Relaxed point defects in Sc2C (R-3m)

Each is one defect in a periodic cell, named by the atoms that it adds and removes. Nearby atoms may have rearranged, and its site needn't be the most stable one. Unless it was free, the lattice is the bulk crystal's, which may come from another functional.

One interstitial He atom (C16HeSc32, net moment 2.6 μB), relaxed in r2SCAN with the lattice free:
49
Lattice="-6.6764 -3.8546 -5.5496 0 -7.7092 5.5496 -6.6764 3.8546 5.5496" pbc="T T T"
Sc -6.669 -9.639 -1.259
Sc -3.333 -3.86 -1.259
Sc -11.682 -0.956 -1.259
Sc -5.009 -0.956 -1.259
Sc -1.669 -0.964 -1.269
Sc -8.346 -6.767 -1.217
Sc -5.013 -6.743 -1.248
Sc -10.034 -3.844 -1.217
Sc -6.658 -3.844 -1.217
Sc -8.346 -0.97 -1.248
C -6.675 -5.783 -0.005
C -8.346 -2.89 -0.005
C -5.015 -2.895 -0.025
Sc -6.667 -7.705 1.217
Sc -8.346 -4.818 1.219
Sc -5.007 -4.828 1.217
Sc -3.391 -1.958 1.166
Sc -10.006 -1.922 1.217
Sc -6.685 -1.922 1.217
He -1.669 -0.964 1.749
Sc -10.015 -5.782 4.304
Sc -6.676 -5.782 4.304
Sc -3.345 -5.784 4.291
Sc -8.346 -2.891 4.304
Sc -5.002 -2.888 4.301
Sc -6.682 -0.005 4.291
C -10.016 -7.714 5.532
C -6.675 -7.714 5.532
C -3.345 -7.705 5.518
C -11.688 -4.817 5.532
C -8.346 -4.818 5.531
C -5.003 -4.817 5.532
C -1.669 -4.81 5.524
C -10.018 -1.924 5.532
C -6.673 -1.924 5.532
C -3.339 -1.928 5.544
C -8.346 0.956 5.518
C -5 0.959 5.524
Sc -1.669 -6.685 6.716
Sc -6.624 1.897 6.716
Sc -11.689 -6.748 6.757
Sc -8.346 -6.744 6.761
Sc -5.003 -6.748 6.757
Sc -10.014 -3.855 6.761
Sc -6.678 -3.855 6.761
Sc -3.347 -3.85 6.766
Sc -8.346 -0.958 6.757
Sc -5.008 -0.974 6.766
C -6.67 -3.851 11.068
